Relaxed structures from a DFT study of these cases:
- a Ga vacancy near the interface of amorphous Al2O3 on amorphous InGa3Zn2O8
- a Ga vacancy with added 3 H near the interface of amorphous Al2O3 on amorphous InGa3Zn2O8

They can include metastable forms and reference structures, such as a clean host or a free molecule. Learned potentials proposed many of the starting structures, and made any amorphous part.

A periodic cell (Al52Ga29H3In10O158Zn20), relaxed in r2SCAN:
272
Lattice="11 0 0 0 11 0 0 0 25.3497" pbc="T T T"
Ga 8.355 3.881 0.233
O 7.854 9.358 0.231
O 0.274 9.886 0.277
In 2.5 3.881 0.439
Zn 7.555 0.315 0.713
Zn 3.597 0.662 0.683
O 5.609 7.174 0.764
Ga 9.575 9.066 0.931
Ga 5.527 5.21 0.972
Ga 3.408 7.318 1.015
O 5.77 3.168 1.214
O 3.67 5.45 1.163
O 8.933 5.439 1.171
O 1.492 7.706 1.202
In 10.965 6.163 1.255
O 8.97 2.797 1.615
O 2.984 2.273 1.684
Zn 10.916 2.847 1.7
O 3.285 10.084 1.724
O 0.353 0.964 1.758
Zn 1.433 9.693 1.896
O 8.976 10.53 2.137
O 6.265 0.329 2.179
O 0.778 4.441 2.336
O 9.855 7.771 2.333
Ga 6.022 2.07 2.628
O 5.99 5.477 2.811
Zn 8.292 6.378 2.785
O 3.902 7.798 2.788
O 7.247 7.971 3.119
Ga 10.282 0.352 3.155
Zn 8.68 3.646 3.283
Ga 5.603 7.263 3.305
Ga 3.836 9.836 3.45
Ga 2.812 1.991 3.465
In 7.279 9.989 3.471
O 0.372 9.806 3.599
O 7.269 2.418 3.947
O 4.639 2.506 3.888
Zn 4.775 4.544 3.934
O 0.955 6.693 3.884
Ga 10.711 8.045 3.96
O 2.847 0.319 4.127
Ga 1.269 4.789 4.09
O 10.003 1.834 4.266
O 8.716 5.208 4.318
Zn 2.796 7.114 4.365
O 5.408 9.758 4.391
O 1.747 2.925 4.59
O 3.108 5.182 4.715
O 8.656 10.657 4.93
O 5.133 7.206 5.145
O 2.948 8.901 5.054
Zn 1.59 10.325 5.13
Ga 8.306 1.496 5.212
Ga 5.477 2.416 5.593
O 5.904 4.224 5.639
O 10.025 7.969 5.632
Zn 10.733 2.862 5.835
O 0.529 4.673 5.841
Ga 4.632 8.841 5.972
O 6.66 1.129 6.156
In 7.825 4.959 6.232
Zn 4.816 5.848 6.406
O 8.779 2.83 6.494
In 2.439 3.856 6.57
Zn 10.75 6.306 6.593
In 9.131 9.544 6.692
O 0.544 10.275 6.693
O 4.042 2.432 6.778
O 4.545 10.425 6.996
O 7.089 9.132 7.173
O 0.95 2.406 7.42
O 1.377 7.044 7.394
Ga 6.318 10.781 7.44
O 9.219 5.693 7.514
O 6.35 5.994 7.611
Zn 1.526 0.552 7.764
O 3.681 5.091 7.788
O 4.244 8.013 7.808
Ga 0.872 8.719 7.753
O 8.811 0.192 8.103
In 8.031 2.182 8.45
Ga 4.435 1.913 8.497
O 10.139 8.791 8.466
O 6.119 1.167 8.727
Zn 2.867 6.715 8.695
In 6.258 7.805 8.748
Ga 3.882 9.753 8.674
O 3.157 0.704 8.909
Ga 5.461 4.777 8.894
O 2.043 9.509 8.888
O 7.131 3.964 9.044
Ga 0.338 2.689 9.185
Zn 8.802 5.099 9.285
O 9.62 3.167 9.53
O 5.548 9.706 9.572
O 0.234 0.827 9.689
O 4.49 3.288 9.717
O 1.59 3.904 9.74
Ga 9.578 10.898 9.803
O 5.021 6.28 9.929
Ga 9.599 7.842 9.932
O 7.852 7.285 9.982
Zn 1.903 0 10.364
O 10.111 6.163 10.433
O 1.998 6.99 10.511
Zn 6.291 0.223 10.587
O 8.197 0.957 10.589
Ga 3.019 3.313 10.827
H 5.258 6.29 10.865
O 9.856 9.441 10.992
In 0.871 5.347 11.201
O 3.042 9.78 11.328
O 2.383 1.69 11.486
In 9.097 2.579 11.658
Zn 7.943 6.378 11.778
Ga 2.23 8.257 11.813
O 10.966 3.484 12
O 5.284 1.024 12.054
O 8.175 4.499 12.136
O 3.044 4.599 12.111
O 6.133 7.369 12.287
Zn 3.624 0.203 12.517
H 5.176 7.321 12.459
H 3.371 6.444 12.744
O 10.245 1.053 12.832
Ga 1.022 1.576 12.784
Ga 9.947 9.138 12.854
O 3.47 7.381 13.021
O 8.596 7.85 13.021
O 0.705 8.339 13.004
O 0.542 5.659 13.301
Ga 6.143 1.879 13.397
O 1.925 0.08 13.491
O 7.987 2.152 13.611
O 5.93 3.704 13.626
Zn 4.069 4.218 13.636
Ga 6.9 8.396 13.642
Al 0.043 4.049 13.713
Al 7.795 4.094 13.817
O 6.67 10.172 13.818
O 1.249 2.823 14.085
Al 0.703 7.065 14.283
O 9.743 10.025 14.46
Ga 9.453 0.942 14.604
O 9.519 4.022 14.6
O 7.5 5.635 14.75
Al 3.748 7.505 14.939
O 4.227 5.718 15.005
O 5.518 1.407 15.129
O 5.798 7.649 15.07
O 3.391 9.321 15.066
Al 2.014 10.492 15.12
O 2.092 6.776 15.272
O 10.364 7.299 15.37
Al 6.505 10.927 15.367
O 3.285 3.447 15.488
Al 5.898 5.805 15.605
Al 8.795 6.503 15.705
Al 1.473 2.513 15.842
O 8.109 0.402 15.947
O 10.55 1.901 15.918
Al 2.554 5.111 15.872
O 2.328 0.962 16.038
O 8.28 8.234 16.048
Al 9.988 9.009 15.98
O 0.725 9.664 16.044
O 0.85 4.283 16.101
Al 4.792 2.744 16.151
Al 9.872 3.585 16.396
O 5.862 4.147 16.456
O 5.772 9.83 16.51
Al 6.628 8.236 16.73
Al 4.104 9.412 16.714
O 9.027 5.202 16.917
O 8.155 2.892 16.971
O 4.064 7.68 16.954
O 6.72 6.398 17.165
Al 7.369 4.435 17.364
Al 8.062 1.242 17.51
O 2.7 5.322 17.613
O 4.39 1.982 17.657
O 2.967 10.221 17.66
O 1.625 2.543 17.802
Al 1.216 9.646 17.773
Al 2.769 1.051 17.921
Al 2.936 6.994 18.144
O 10.251 9.133 18.08
O 10.385 3.479 18.224
Al 1.249 4.357 18.24
O 1.48 7.979 18.231
O 6.617 0.633 18.325
O 9.446 0.834 18.523
O 6.929 8.562 18.453
O 0.973 0.212 18.602
Al 0.011 1.819 18.563
O 0.196 5.756 18.563
Al 7.328 6.853 18.928
Al 10.833 7.451 18.947
Al 9.55 5.075 18.958
O 7.587 4.809 19.081
O 9.074 6.889 19.082
Al 5.223 1.583 19.207
Al 6.465 10.085 19.386
Al 9.542 10.252 19.353
O 3.495 0.956 19.667
O 4.817 9.366 19.662
O 3.545 6.826 19.77
O 1.944 4.264 20.032
O 6.053 2.933 20.127
O 6.042 6.463 20.092
O 8.045 10.075 20.233
O 0.553 1.895 20.276
Al 1.067 0.15 20.493
Al 6.223 4.721 20.528
O 5.807 0.483 20.622
O 2.2 9.75 20.596
O 9.863 4.718 20.678
O 0.272 7.508 20.669
Al 4.988 7.846 20.653
Al 3.872 10.494 20.677
Al 3.011 5.498 20.787
O 10.526 10.311 20.782
Al 1.39 3.06 21.228
O 4.441 4.614 21.379
Al 6.649 1.84 21.486
Al 0.125 5.838 21.534
Al 1.816 8.152 21.535
O 6.328 8.586 21.64
O 1.884 6.25 21.916
O 3.674 8.193 21.901
Al 7.691 9.569 21.902
O 8.33 2.349 21.98
O 7.263 4.888 22.036
O 2.761 2.457 22.246
Al 8.954 4.224 22.152
O 1.094 0.386 22.291
O 0.493 3.988 22.397
O 4.004 10.938 22.486
Al 10.709 10.167 22.604
Al 4.199 3.41 22.666
O 9.178 9.051 22.731
O 5.697 2.48 22.845
O 9.857 6.039 22.769
O 7.185 0.094 22.864
Al 2.566 0.832 23.049
O 0.897 8.813 23.043
Al 8.518 1.353 23.465
Al 6.643 5.757 23.462
O 5.067 6.374 23.465
Al 4.277 7.896 23.501
Al 5.456 10.788 23.537
Al 9.309 7.468 23.561
O 10.02 0.472 23.883
O 9.316 3.773 23.948
Al 0.083 3.965 24.075
O 7.643 7.1 24.062
O 5.44 9.131 24.171
O 4.086 3.484 24.43
O 2.154 0.559 24.706
O 2.945 7.999 24.652
Al 5.747 2.597 24.771
O 6.682 4.563 24.839
Al 1.118 8.372 24.788
O 5.167 0.864 24.902
O 7.578 1.915 24.872
O 0.962 5.163 25.007
O 10.328 7.69 25
O 0.549 2.593 25.091
Al 6.638 8.182 25.09
Al 0.441 0.745 25.233

A periodic cell (Al52Ga29H3In10O158Zn20, charge +4, net moment 2 μB), relaxed in r2SCAN:
272
Lattice="11 0 0 0 11 0 0 0 25.3497" pbc="T T T"
Ga 8.359 3.875 0.232
O 7.867 9.373 0.224
O 0.329 9.911 0.256
In 2.567 3.919 0.411
Zn 7.556 0.347 0.586
Zn 3.643 0.654 0.67
O 5.628 7.214 0.693
Ga 9.626 9.094 0.876
Ga 5.577 5.246 0.971
Ga 3.493 7.357 1.028
O 8.987 5.439 1.057
O 5.857 3.204 1.209
O 3.726 5.477 1.167
In 0.007 6.197 1.172
O 1.557 7.717 1.19
O 9.065 2.738 1.517
O 3.063 2.289 1.645
Zn 0.004 2.885 1.624
O 0.46 1.006 1.748
O 3.353 10.024 1.662
Zn 1.487 9.672 1.877
O 6.333 0.368 2.118
O 9.053 10.547 2.07
O 0.807 4.5 2.26
O 9.879 7.78 2.279
Ga 6.044 2.086 2.62
Zn 8.328 6.337 2.664
O 6.022 5.488 2.84
O 4.004 7.783 2.839
Ga 10.354 0.361 3.086
Zn 8.811 3.442 3.233
O 7.321 7.898 3.219
In 7.353 9.951 3.286
Ga 2.823 1.97 3.407
Ga 3.892 9.797 3.391
Ga 5.668 7.23 3.477
O 0.415 9.815 3.566
O 4.647 2.534 3.875
Zn 4.725 4.543 3.859
O 0.967 6.762 3.943
Ga 10.698 8.082 3.919
O 7.262 2.42 3.995
Ga 1.213 4.854 4.013
O 2.925 0.295 4.067
O 8.882 5.104 4.113
O 9.931 1.779 4.226
O 5.502 9.763 4.287
Zn 2.832 7.125 4.385
O 1.68 2.893 4.486
O 3.064 5.171 4.581
O 8.588 10.581 4.886
O 3.082 8.89 5.093
Zn 1.683 10.275 5.081
Ga 8.235 1.379 5.235
O 5.217 7.178 5.345
Ga 5.491 2.391 5.571
O 10.019 7.995 5.617
Zn 10.798 2.75 5.698
O 5.971 4.221 5.697
O 0.428 4.657 5.745
In 7.989 4.727 5.92
Ga 4.892 8.971 5.873
O 6.58 1.049 6.182
In 2.401 3.815 6.362
O 8.789 2.739 6.49
Zn 10.644 6.277 6.493
Zn 4.977 5.704 6.573
In 8.841 9.408 6.589
O 0.541 10.382 6.573
O 4.001 2.411 6.694
O 6.811 9.028 7.058
O 4.484 10.236 7.16
O 0.989 2.39 7.323
O 8.972 5.775 7.351
O 3.429 5.103 7.547
Zn 1.664 0.548 7.626
O 1.026 7.123 7.613
Ga 0.664 8.882 7.665
Ga 6.27 10.796 7.668
O 8.441 0.099 8.043
Zn 2.793 6.744 8.146
O 6.04 5.957 8.177
Ga 4.365 2.019 8.436
O 9.926 8.984 8.445
In 8.02 2.211 8.46
O 6.052 1.391 8.741
O 4.09 7.93 8.774
In 6.185 7.925 8.84
O 1.858 9.599 8.839
O 3.141 0.766 8.931
Ga 3.779 9.761 8.936
Ga 0.324 2.68 9.03
Zn 8.82 5.091 9.126
O 9.669 3.241 9.445
Ga 5.673 4.71 9.437
O 7.269 3.907 9.454
O 5.695 9.949 9.508
O 0.102 0.853 9.563
Ga 9.502 10.856 9.639
O 4.354 3.402 9.697
O 1.453 3.947 9.784
Ga 9.46 7.97 9.923
H 1.447 7.443 9.967
O 7.714 7.516 10.138
Zn 1.719 0.032 10.283
O 9.973 6.253 10.299
O 8.235 1.02 10.507
Zn 6.324 0.426 10.607
Ga 2.856 3.243 10.753
O 1.783 7.033 10.779
O 5.073 5.829 10.976
O 9.909 9.499 10.962
O 3.038 9.823 11.141
In 0.525 5.274 11.232
O 2.295 1.654 11.438
In 9.117 2.586 11.625
H 3.536 5.275 11.711
Zn 8.049 6.373 11.768
O 5.834 6.422 11.883
Ga 2.231 8.428 11.991
O 5.267 1.105 12.069
O 10.947 3.442 12.135
O 3.056 4.523 12.12
O 8.303 4.529 12.152
Zn 3.613 0.244 12.407
H 4.399 7.411 12.515
O 10.224 0.916 12.807
Ga 0.967 1.509 12.778
Ga 9.967 9.291 12.819
O 8.548 7.949 12.938
O 3.591 7.635 13.012
O 0.687 8.419 13.08
O 0.474 5.687 13.3
Ga 6.175 1.888 13.428
O 1.947 10.996 13.41
O 8.023 2.148 13.592
O 5.995 3.733 13.568
Zn 4.148 4.198 13.714
Al 7.855 4.11 13.803
Al 0.147 4.059 13.926
O 6.7 10.28 13.893
O 1.351 2.733 14.029
Ga 7.285 8.6 14.099
Al 0.659 7.09 14.309
O 9.664 10.014 14.488
Ga 9.419 0.958 14.603
O 9.509 4.008 14.635
O 7.531 5.674 14.709
Al 3.798 7.569 14.868
O 4.246 5.765 14.959
O 5.819 7.676 14.982
O 3.397 9.36 15.089
Al 2.035 10.517 15.085
O 5.526 1.479 15.158
O 2.126 6.845 15.194
O 10.33 7.329 15.431
Al 6.489 0.018 15.456
O 3.32 3.485 15.461
Al 5.924 5.821 15.546
Al 8.776 6.495 15.747
Al 1.524 2.524 15.8
O 0.864 4.332 15.777
Al 2.558 5.164 15.794
O 10.56 1.913 15.892
O 8.166 8.282 15.904
O 8.122 0.434 15.985
O 2.371 0.972 16.016
Al 10.016 9.059 16.018
O 0.74 9.71 16.018
Al 4.798 2.786 16.183
Al 9.809 3.55 16.396
O 5.872 4.188 16.424
O 5.757 9.851 16.523
Al 4.089 9.449 16.713
Al 6.513 8.222 16.756
O 9.018 5.195 16.934
O 8.135 2.906 17.008
O 4.15 7.707 16.955
O 6.749 6.42 17.124
Al 7.346 4.448 17.38
Al 8.072 1.261 17.546
O 2.668 5.34 17.538
O 4.397 2.037 17.685
O 1.641 2.61 17.727
Al 1.248 9.687 17.747
O 2.994 10.252 17.699
Al 2.786 1.087 17.916
O 10.239 9.163 18.024
Al 2.948 7.004 18.084
O 10.42 3.504 18.171
O 1.502 8.01 18.189
O 6.609 0.647 18.296
Al 1.309 4.369 18.316
O 6.944 8.573 18.43
Al 0.017 1.837 18.533
O 0.242 5.771 18.523
O 0.987 0.253 18.559
O 9.448 0.851 18.552
Al 9.583 5.108 18.893
Al 7.363 6.87 18.919
Al 10.869 7.465 18.913
O 9.109 6.918 18.999
O 7.566 4.869 19.08
Al 5.233 1.63 19.235
Al 6.47 10.123 19.332
Al 9.543 10.253 19.352
O 3.485 0.994 19.669
O 3.575 6.79 19.704
O 4.873 9.348 19.71
O 2.001 4.261 20.023
O 6.107 6.538 20.143
O 0.585 1.928 20.229
O 6.116 2.923 20.155
O 8.029 10.005 20.231
Al 1.093 0.177 20.459
Al 6.261 4.719 20.541
O 5.801 0.474 20.576
O 9.894 4.777 20.613
O 0.273 7.532 20.643
Al 4.898 7.793 20.583
O 2.223 9.764 20.566
Al 3.896 10.532 20.659
Al 3.041 5.501 20.783
O 10.541 10.342 20.768
Al 1.434 3.05 21.217
O 4.485 4.634 21.349
Al 6.721 1.765 21.536
Al 0.149 5.855 21.505
Al 1.812 8.189 21.516
O 6.416 8.499 21.75
O 8.406 2.396 21.917
O 1.902 6.278 21.875
O 3.696 8.174 21.87
O 7.316 4.91 22.022
Al 7.767 9.682 21.952
Al 9.002 4.257 22.071
O 2.801 2.493 22.244
O 1.128 0.439 22.25
O 0.502 4.003 22.337
O 4.016 10.952 22.46
Al 10.753 10.231 22.605
Al 4.254 3.431 22.651
O 7.117 0.149 22.75
O 5.733 2.486 22.837
O 9.885 5.999 22.776
O 9.225 9.1 22.754
Al 2.598 0.862 23.028
O 0.939 8.857 23.022
Al 6.69 5.767 23.443
O 5.106 6.363 23.402
Al 8.832 1.779 23.538
Al 9.362 7.475 23.534
Al 4.286 7.86 23.475
Al 5.472 10.85 23.492
O 10.108 0.573 23.892
O 9.387 3.614 23.897
Al 0.164 3.986 24.03
O 7.695 7.115 24.024
O 5.549 9.111 23.963
O 4.145 3.508 24.418
O 3.008 8.039 24.648
O 2.217 0.551 24.681
O 7.61 1.977 24.822
Al 5.785 2.615 24.752
O 6.729 4.596 24.822
Al 1.185 8.412 24.768
O 5.23 0.859 24.905
O 1.025 5.198 24.942
O 10.388 7.717 24.961
Al 6.686 8.193 25.03
O 0.661 2.625 25.051
Al 0.525 0.768 25.228

A periodic cell (Al52Ga29H3In10O158Zn20, charge +4, net moment 2 μB), relaxed in r2SCAN:
272
Lattice="11 0 0 0 11 0 0 0 25.3497" pbc="T T T"
Ga 8.399 3.807 0.167
O 7.868 9.368 0.193
O 0.267 9.905 0.209
In 2.552 3.912 0.341
Zn 7.504 0.315 0.629
Zn 3.631 0.725 0.614
O 5.953 7.121 0.838
Ga 5.587 5.124 0.882
Ga 9.588 9.075 0.874
Ga 3.193 7.272 1.037
O 3.739 5.486 1.097
O 5.827 3.156 1.176
O 8.91 5.367 1.168
In 10.896 6.149 1.162
O 1.395 7.728 1.212
O 9.069 2.709 1.532
O 3.029 2.345 1.638
Zn 0.026 2.884 1.612
O 3.281 10.134 1.644
O 0.425 0.98 1.677
Zn 1.421 9.821 1.814
O 8.984 10.522 2.093
O 6.318 0.398 2.179
O 0.753 4.512 2.336
O 9.837 7.766 2.312
Ga 6.046 2.128 2.642
Ga 5.702 7.272 2.706
O 3.954 7.807 2.702
O 6.027 5.424 2.769
Zn 8.334 6.391 2.771
Ga 10.298 0.399 3.018
Zn 8.791 3.592 3.15
Ga 2.828 2.097 3.409
O 7.241 7.928 3.355
Ga 3.806 9.966 3.353
In 7.305 9.976 3.386
O 0.365 9.861 3.522
O 4.655 2.62 3.901
Zn 4.773 4.67 3.926
Ga 10.773 8.089 3.894
O 7.261 2.526 4.015
O 1.063 6.783 3.967
O 2.849 0.438 4.081
Ga 1.229 4.891 4.078
O 9.98 1.794 4.209
O 8.908 5.146 4.194
O 5.391 9.981 4.319
Zn 2.949 7.149 4.397
O 1.689 2.949 4.549
O 3.106 5.15 4.736
O 2.91 9.045 4.906
O 8.548 10.644 4.941
Zn 1.539 10.444 5.033
Ga 8.303 1.47 5.175
O 4.845 7.305 5.368
Ga 5.522 2.502 5.578
O 10.081 8.027 5.589
Zn 10.835 2.798 5.701
Ga 4.623 9.063 5.721
O 5.962 4.334 5.764
O 0.501 4.687 5.847
In 8.011 4.753 5.998
O 6.627 1.163 6.197
In 2.474 3.818 6.439
O 8.858 2.774 6.463
Zn 4.956 5.892 6.519
Zn 10.66 6.329 6.495
In 9.072 9.551 6.641
O 0.499 10.329 6.607
O 4.098 2.441 6.803
O 7.067 9.193 7.293
O 4.481 10.065 7.25
O 1.017 2.42 7.411
O 9.018 5.824 7.392
Ga 6.198 10.806 7.423
O 1.244 7.044 7.475
Ga 0.772 8.773 7.64
Zn 1.515 0.522 7.762
O 3.651 5.02 7.811
H 3.897 7.88 7.79
O 8.868 0.221 8.087
O 6.032 6.197 8.126
In 8.031 2.141 8.407
O 10.037 8.743 8.378
Ga 4.41 1.9 8.535
Zn 2.518 6.325 8.694
O 6.076 1.139 8.752
O 7.061 3.915 8.826
Ga 5.383 4.64 8.824
O 3.914 7.84 8.757
In 6.257 8.058 8.919
O 1.802 9.639 8.867
O 3.136 0.709 8.974
Ga 0.296 2.805 9.083
Zn 8.693 5.095 9.12
Ga 3.7 9.773 9.166
O 9.593 3.296 9.494
O 0.163 1.005 9.725
O 4.425 3.315 9.778
O 1.491 4.095 9.787
O 5.478 9.758 9.832
Ga 9.577 10.987 9.788
Ga 9.414 7.99 9.895
H 1.095 7.574 10.057
O 7.703 7.504 10.247
Zn 1.722 0.115 10.398
O 9.91 6.261 10.366
O 8.196 1.041 10.556
O 1.719 7.038 10.573
Zn 6.337 0.29 10.65
Ga 2.895 3.368 10.807
O 5.213 6.105 10.885
O 9.917 9.524 10.933
O 2.973 9.816 11.146
In 0.463 5.293 11.29
O 2.367 1.759 11.481
In 9.144 2.557 11.693
O 5.809 6.021 11.934
Zn 8.318 6.389 11.871
Ga 2.272 8.348 12.007
O 5.284 1.072 12.07
O 10.967 3.448 12.141
O 8.27 4.512 12.127
H 3.24 5.61 12.148
O 3.074 4.63 12.184
Zn 3.649 0.227 12.445
O 10.269 0.908 12.789
Ga 1.009 1.531 12.795
O 3.496 7.349 12.812
Ga 9.987 9.32 12.819
O 8.571 7.997 12.95
O 0.657 8.39 13.024
O 0.424 5.709 13.324
Ga 6.2 1.84 13.432
O 1.975 10.998 13.396
O 8.046 2.124 13.592
O 6.016 3.692 13.564
Zn 4.172 4.159 13.74
Al 7.859 4.1 13.815
O 6.725 10.308 13.885
O 1.382 2.756 14.031
Al 0.171 4.072 13.976
Ga 7.272 8.611 14.12
Al 0.648 7.115 14.343
Al 3.789 7.506 14.548
O 9.679 10.035 14.484
Ga 9.442 0.956 14.628
O 9.516 3.962 14.619
O 7.545 5.675 14.684
O 4.254 5.75 14.941
O 5.794 7.657 14.912
O 3.408 9.271 15.001
Al 2.064 10.487 15.075
O 5.553 1.478 15.164
O 2.143 6.85 15.182
O 10.292 7.333 15.446
Al 6.512 0.012 15.471
O 3.342 3.484 15.479
Al 5.931 5.835 15.529
Al 1.571 2.538 15.801
O 0.899 4.349 15.768
Al 2.591 5.194 15.809
Al 8.706 6.529 15.83
O 10.588 1.912 15.877
O 8.121 8.324 15.902
O 8.145 0.423 15.997
O 2.387 0.967 15.974
Al 10 9.064 16.019
O 0.752 9.678 15.972
Al 4.824 2.786 16.19
Al 9.809 3.529 16.401
O 5.884 4.204 16.422
O 5.749 9.844 16.49
Al 4.097 9.365 16.637
Al 6.422 8.201 16.811
O 9.047 5.162 16.915
O 8.129 2.883 16.995
O 6.859 6.416 17.068
O 4.359 7.702 17.107
Al 7.371 4.439 17.375
Al 8.08 1.245 17.562
O 2.729 5.359 17.552
O 2.996 10.212 17.584
O 4.404 2.009 17.665
O 1.676 2.609 17.713
Al 1.26 9.651 17.706
Al 2.802 1.041 17.881
O 10.275 9.15 17.989
Al 3.058 7.019 18.137
O 1.553 7.978 18.145
O 10.426 3.47 18.161
O 6.615 0.623 18.302
Al 1.385 4.366 18.331
O 6.979 8.558 18.448
O 1.035 0.236 18.518
O 9.491 0.841 18.517
Al 0.053 1.824 18.515
O 0.274 5.723 18.524
Al 9.611 5.065 18.903
Al 7.407 6.869 18.945
Al 10.928 7.426 18.889
O 9.158 6.895 18.982
O 7.613 4.85 19.07
Al 5.232 1.586 19.205
Al 9.575 10.245 19.318
Al 6.492 10.088 19.378
O 3.506 0.939 19.639
O 4.862 9.363 19.668
O 3.581 6.826 19.781
O 2.057 4.256 20.039
O 6.068 2.953 20.093
O 6.088 6.486 20.073
O 0.635 1.906 20.206
O 8.082 10.082 20.206
Al 1.14 0.15 20.428
Al 6.259 4.739 20.508
O 5.839 0.497 20.604
O 9.906 4.72 20.626
O 0.339 7.49 20.609
O 2.251 9.73 20.557
Al 5.035 7.857 20.662
O 10.599 10.302 20.708
Al 3.91 10.49 20.659
Al 3.074 5.521 20.825
Al 1.46 3.034 21.21
Al 6.686 1.857 21.442
O 4.513 4.663 21.419
Al 0.179 5.825 21.492
Al 1.862 8.145 21.505
O 6.37 8.592 21.657
O 8.368 2.349 21.922
O 1.917 6.252 21.922
O 3.716 8.156 21.918
Al 7.739 9.579 21.877
O 7.306 4.893 21.999
Al 8.992 4.215 22.096
O 1.148 0.4 22.225
O 2.83 2.45 22.223
O 0.551 3.988 22.34
Al 10.761 10.179 22.533
O 4.048 10.917 22.464
Al 4.259 3.403 22.642
O 9.929 6.022 22.733
O 9.239 9.063 22.673
O 5.745 2.468 22.814
O 7.234 0.081 22.853
Al 2.615 0.82 23.003
O 0.928 8.82 22.999
Al 8.564 1.354 23.405
Al 6.692 5.748 23.427
Al 9.37 7.47 23.472
Al 4.274 7.893 23.537
Al 5.502 10.762 23.506
O 5.137 6.41 23.633
O 10.077 0.497 23.809
O 9.366 3.765 23.891
Al 0.125 3.997 24.008
O 7.715 7.094 23.968
O 5.443 9.121 24.195
O 4.157 3.489 24.407
O 2.188 0.565 24.658
Al 5.816 2.583 24.715
O 2.921 7.986 24.674
Al 1.097 8.393 24.743
O 7.632 1.927 24.819
O 6.735 4.519 24.773
O 5.244 0.848 24.882
O 0.619 2.626 25.026
O 0.998 5.189 24.97
O 10.329 7.691 24.957
Al 6.715 8.162 24.979
Al 0.465 0.772 25.134
